Relaxed structures: P-3m1 Ba5Ta4O15(0001) on P3121 AlAsO4(0001)

3 cells of Ba5Ta4O15(0001) on 4 of AlAsO4(0001), with [01-10] along [11-20]; the film is strained by −0.9% and −0.9% in the plane and +1.0% along its normal. The learned potential PET-MAD placed the film on the substrate, for up to three pairs of terminations. DFT then relaxed up to 6 Å on each side of the interface, with the rest of the substrate held and the rest of the film rigid, and the same atoms of each slab alone.

The interface (20 Al, 20 As, 30 Ba, 170 O and 24 Ta atoms), relaxed in r2SCAN+rVV10:
264
Lattice="9.917 0 0 -4.9585 8.5884 0 0 0 56" pbc="T T F"
O 3.494 8.47 7.203
O 1.293 5.022 7.483
O -2.059 8.518 7.477
O -1.445 3.901 7.601
O 5.781 4.18 7.645
Al 4.256 1.014 7.683
O 5.675 0.034 7.916
Al -2.66 5.194 7.985
As 0.023 4.566 8.348
As 7.442 0.261 8.383
O 3.868 2.511 8.561
O -3.512 6.684 8.691
As 4.735 3.927 8.973
As -2.834 8.201 8.999
O 7.306 1.677 9.246
O -1.172 5.629 9.174
O 3.72 5.197 9.337
O 1.161 0.906 9.387
O 0.611 3.686 9.706
O 2.937 7.861 9.771
O -1.623 8.152 10.145
O 5.757 3.74 10.255
Al 1.283 2.336 10.549
Al 3.776 6.564 10.545
Al 6.499 2.178 10.677
Al -1.051 6.541 10.675
O 2.931 2.506 11.209
O 0.546 6.844 11.216
O 5.448 6.797 11.198
O 7.91 2.769 11.431
O 5.39 1.584 11.943
O 0.441 1.688 11.952
O -2.026 5.998 12.019
O 2.933 5.977 11.979
As -1.114 1.929 12.539
As 3.845 1.929 12.539
As -3.593 6.223 12.539
As 1.366 6.223 12.539
O 3.237 0.441 13.032
O 8.195 0.441 13.032
O 0.758 4.735 13.032
O 5.716 4.735 13.032
O -1.241 2.978 13.853
O 3.717 2.978 13.853
O -3.72 7.272 13.853
O 1.238 7.272 13.853
Al 2.241 0 14.407
Al 7.199 0 14.407
Al -0.239 4.294 14.407
Al 4.72 4.294 14.407
O 1.238 1.317 14.961
O 6.197 1.317 14.961
O -1.241 5.611 14.961
O 3.717 5.611 14.961
O 0.758 3.853 15.782
O 5.716 3.853 15.782
O -1.722 8.147 15.782
O 3.237 8.147 15.782
As 1.366 2.365 16.275
As 6.324 2.365 16.275
As -1.114 6.66 16.275
As 3.845 6.66 16.275
O 2.958 2.583 16.767
O 7.917 2.583 16.767
O 0.479 6.877 16.767
O 5.437 6.877 16.767
O 0.521 1.73 17.589
O 5.48 1.73 17.589
O -1.958 6.025 17.589
O 3 6.025 17.589
Al -1.12 1.94 18.142
Al 3.838 1.94 18.142
Al -3.6 6.235 18.142
Al 1.359 6.235 18.142
O 3.199 0.414 18.696
O 8.158 0.414 18.696
O 0.72 4.708 18.696
O 5.679 4.708 18.696
O -1.236 3.024 19.517
O 3.722 3.024 19.517
O -3.716 7.318 19.517
O 1.243 7.318 19.517
As 2.159 0.062 19.949
As 4.772 4.231 20.032
As -0.245 4.28 20.002
As 2.297 8.518 20.052
O 1.165 1.306 20.46
O -1.248 5.548 20.46
O 3.839 5.484 20.613
O 6.229 1.111 20.653
O -1.784 8.303 21.221
O 5.784 3.768 21.284
O 0.731 3.884 21.311
O 3.32 8.018 21.294
Al -1.024 6.819 21.628
Al 1.424 2.365 21.858
Al 6.338 2.262 21.981
Al 3.769 6.487 22.045
O 0.588 6.903 22.235
O 3.095 2.372 22.357
O 8.039 2.359 22.38
O 5.295 6.512 22.986
O 2.648 5.712 23.192
O -1.803 6.559 23.151
O 0.62 1.799 23.311
O 5.468 1.97 23.504
As 8.892 1.684 23.677
As 1.072 6.196 23.69
As 3.807 2.181 23.886
As -3.236 6.494 23.958
O 8.425 0.192 24.183
O 0.126 4.876 24.266
O 3.392 0.741 24.675
O 6.844 4.965 24.692
O 3.434 3.462 24.853
O 1.276 7.213 24.948
O -1.312 2.744 24.983
Al -1.43 4.48 25.195
O -3.41 7.568 25.221
Ba 3.95 6.034 25.55
Al 2.749 0.136 26.248
Ba 6.603 0.796 26.161
Ba 1.266 3.255 26.63
O -1.153 4.77 26.912
O 3.608 1.628 27.245
O -1.219 7.564 27.16
O 1.289 0.477 27.255
O 6.058 3.112 27.278
O 8.805 1.834 27.45
O 1.202 5.988 27.374
O 3.573 7.688 27.355
O 3.512 4.463 27.454
Ta -0.431 6.129 28.094
Ta 9.55 0.361 28.213
Ta 4.474 3.057 28.159
Ba 7.771 3.235 29.283
Ba 2.859 6.056 29.381
Ba 2.858 0.29 29.542
O 0.314 4.553 29.52
O 7.811 0.35 29.643
O 5.289 1.723 29.627
O 2.811 3.099 29.647
O 5.306 4.572 29.631
O -2.119 6.023 29.565
O 0.343 7.464 29.591
O 5.341 7.479 29.618
O 0.387 1.698 29.688
Ta 6.174 0.315 30.63
Ta 1.169 3.185 30.637
Ta 6.14 6.003 30.6
O 4.483 0.307 31.87
Ba 9.442 0.309 31.872
O 2.006 1.742 31.873
O 6.965 1.739 31.873
O -0.476 3.17 31.87
Ba 4.483 3.172 31.872
O 2.006 4.602 31.873
O 6.965 4.605 31.873
Ba -0.475 6.035 31.872
O 4.483 6.033 31.87
O -2.952 7.465 31.873
O 2.006 7.468 31.873
Ta 2.831 0.308 33.102
Ta 7.789 3.171 33.102
Ta 2.831 6.034 33.102
O 1.193 0.304 34.139
O 3.647 1.726 34.145
O 8.611 1.756 34.142
O 6.151 3.167 34.139
O -1.311 4.589 34.145
O 3.653 4.619 34.142
O 1.193 6.029 34.139
O -1.306 7.482 34.142
O 3.647 7.452 34.145
Ba 6.137 0.309 34.398
Ba 1.179 3.172 34.398
Ba 6.137 6.035 34.398
Ta 9.443 0.309 35.593
Ta 4.484 3.172 35.593
Ta -0.474 6.035 35.593
O 7.821 0.361 36.473
O 0.383 1.688 36.474
O 5.253 1.741 36.474
O 2.862 3.224 36.473
O 0.294 4.604 36.474
O 5.341 4.551 36.474
O -2.097 6.087 36.473
O 0.383 7.414 36.474
O 5.253 7.467 36.474
Ba 2.832 0.31 37.019
Ba 7.79 3.173 37.019
Ba 2.832 6.036 37.019
Ba 6.137 0.31 38.624
Ba 1.178 3.172 38.624
Ba 6.137 6.035 38.624
O 1.149 0.254 39.169
O 8.677 1.741 39.169
O 3.627 1.79 39.173
O 6.108 3.117 39.169
O 3.719 4.604 39.169
O -1.332 4.653 39.173
O 1.149 5.979 39.169
O -1.24 7.467 39.169
O 3.627 7.516 39.173
Ta 9.443 0.309 40.049
Ta 4.484 3.172 40.049
Ta -0.474 6.035 40.049
Ba 2.831 0.309 41.246
Ba 7.789 3.172 41.246
Ba 2.831 6.035 41.246
O 7.772 0.312 41.499
O 5.316 1.726 41.502
O 0.364 1.75 41.503
O 2.814 3.174 41.499
O 0.357 4.588 41.502
O 5.322 4.613 41.503
O -2.145 6.037 41.499
O 0.364 7.476 41.503
O 5.316 7.451 41.502
Ta 6.136 0.308 42.541
Ta 1.178 3.171 42.541
Ta 6.136 6.034 42.541
O 4.483 0.307 43.77
Ba 9.442 0.309 43.771
O 2.006 1.742 43.772
O 6.965 1.739 43.772
O -0.476 3.17 43.77
Ba 4.483 3.172 43.771
O 2.006 4.602 43.772
O 6.965 4.605 43.772
Ba -0.475 6.035 43.771
O 4.483 6.033 43.77
O -2.952 7.465 43.772
O 2.006 7.468 43.772
Ta 2.831 0.31 45.005
Ta 7.789 3.173 45.005
Ta 2.831 6.036 45.005
O 1.199 0.252 46.047
O 8.654 1.786 46.048
O 6.158 3.115 46.047
O 3.696 4.649 46.048
O 1.199 5.977 46.047
O -1.263 7.512 46.048
O 3.597 1.749 46.052
O -1.362 4.612 46.052
O 3.597 7.474 46.052
Ba 6.139 0.313 46.347
Ba 1.18 3.176 46.347
Ba 6.139 6.039 46.347
Ta 9.443 0.314 47.523
Ta 4.484 3.176 47.523
Ta -0.474 6.039 47.523
O 7.831 0.531 48.381
O 0.522 1.601 48.38
O 5.104 1.668 48.377
O 2.872 3.394 48.381
O 0.145 4.53 48.377
O 5.481 4.463 48.38
O -2.086 6.256 48.381
O 0.522 7.326 48.38
O 5.104 7.393 48.377
Ba 2.834 0.319 48.781
Ba 7.793 3.182 48.781
Ba 2.834 6.045 48.781

The strained slab of P-3m1 Ba5Ta4O15(0001) alone (30 Ba, 90 O and 24 Ta atoms), relaxed in r2SCAN+rVV10:
144
Lattice="9.917 0 0 -4.9585 8.5884 0 0 0 35.84" pbc="T T F"
Ba 6.132 0.32 7.033
Ba 1.172 3.186 7.033
Ba 6.129 6.048 7.033
O 1.132 0.117 7.365
O 8.806 1.82 7.364
O 3.493 1.889 7.364
O 6.089 2.978 7.364
O 3.847 4.682 7.364
O -1.465 4.753 7.364
O 1.131 5.843 7.365
O -1.111 7.546 7.364
O 3.495 7.614 7.365
Ta 9.436 0.321 8.226
Ta 4.477 3.183 8.226
Ta -0.482 6.047 8.226
Ba 2.824 0.321 9.403
Ba 7.783 3.184 9.402
Ba 2.824 6.047 9.402
O 7.758 0.372 9.694
O 0.401 1.747 9.695
O 5.271 1.707 9.695
O 2.8 3.235 9.694
O 0.313 4.569 9.694
O 5.36 4.61 9.694
O -2.158 6.098 9.694
O 5.272 7.433 9.695
O 0.401 7.472 9.695
Ta 6.13 0.321 10.75
Ta 1.171 3.184 10.75
Ta 6.13 6.046 10.75
O 4.475 0.319 11.97
Ba 9.434 0.321 11.971
O 1.999 1.754 11.972
O 6.957 1.751 11.972
O -0.483 3.182 11.97
Ba 4.476 3.184 11.971
O 1.998 4.614 11.972
O 6.957 4.617 11.972
Ba -0.483 6.046 11.971
O 4.475 6.045 11.97
O -2.96 7.477 11.972
O 1.999 7.48 11.972
Ta 2.823 0.32 13.202
Ta 7.782 3.183 13.202
Ta 2.823 6.046 13.202
O 1.185 0.316 14.239
O 3.64 1.738 14.245
O 8.604 1.768 14.242
O 6.144 3.179 14.239
O -1.319 4.601 14.245
O 3.645 4.631 14.242
O 1.185 6.041 14.239
O -1.313 7.494 14.242
O 3.64 7.464 14.245
Ba 6.13 0.321 14.498
Ba 1.171 3.184 14.498
Ba 6.13 6.047 14.498
Ta 9.435 0.321 15.693
Ta 4.477 3.184 15.693
Ta -0.482 6.046 15.693
O 7.813 0.373 16.573
O 0.375 1.7 16.574
O 5.245 1.753 16.573
O 2.855 3.236 16.573
O 0.286 4.616 16.573
O 5.334 4.563 16.574
O -2.104 6.098 16.573
O 0.375 7.426 16.574
O 5.245 7.479 16.573
Ba 2.824 0.322 17.119
Ba 7.783 3.185 17.119
Ba 2.824 6.048 17.119
Ba 6.129 0.322 18.724
Ba 1.171 3.184 18.724
Ba 6.129 6.047 18.724
O 1.142 0.266 19.269
O 3.619 1.802 19.272
O 8.67 1.753 19.268
O 6.1 3.129 19.269
O 3.711 4.616 19.268
O -1.34 4.665 19.272
O 1.142 5.991 19.269
O -1.248 7.479 19.268
O 3.619 7.528 19.272
Ta 9.435 0.321 20.148
Ta 4.477 3.184 20.148
Ta -0.482 6.046 20.148
Ba 2.823 0.321 21.345
Ba 7.782 3.184 21.345
Ba 2.823 6.047 21.345
O 7.765 0.323 21.599
O 5.308 1.737 21.602
O 0.356 1.762 21.602
O 2.806 3.186 21.599
O 0.349 4.6 21.602
O 5.315 4.625 21.602
O -2.152 6.049 21.599
O 0.356 7.487 21.602
O 5.308 7.463 21.602
Ta 6.129 0.32 22.64
Ta 1.17 3.183 22.64
Ta 6.129 6.046 22.64
O 4.475 0.319 23.869
Ba 9.434 0.321 23.871
O 1.999 1.754 23.872
O 6.957 1.751 23.872
O -0.483 3.182 23.869
Ba 4.476 3.184 23.871
O 1.998 4.614 23.872
O 6.957 4.617 23.872
Ba -0.483 6.046 23.871
O 4.475 6.045 23.869
O -2.96 7.477 23.872
O 1.999 7.48 23.872
Ta 2.823 0.322 25.105
Ta 7.782 3.185 25.105
Ta 2.823 6.048 25.105
O 1.192 0.264 26.146
O 8.647 1.798 26.148
O 6.15 3.126 26.146
O 3.688 4.661 26.148
O 1.192 5.989 26.146
O -1.27 7.524 26.148
O 3.589 1.761 26.152
O -1.369 4.624 26.152
O 3.589 7.486 26.152
Ba 6.131 0.325 26.447
Ba 1.173 3.188 26.447
Ba 6.131 6.051 26.447
Ta 9.435 0.326 27.622
Ta 4.477 3.188 27.622
Ta -0.482 6.051 27.622
O 7.823 0.543 28.48
O 0.515 1.613 28.48
O 5.096 1.679 28.476
O 2.865 3.406 28.48
O 0.137 4.542 28.476
O 5.473 4.475 28.48
O -2.094 6.268 28.48
O 0.515 7.338 28.48
O 5.096 7.405 28.476
Ba 2.827 0.331 28.88
Ba 7.785 3.194 28.88
Ba 2.827 6.056 28.88
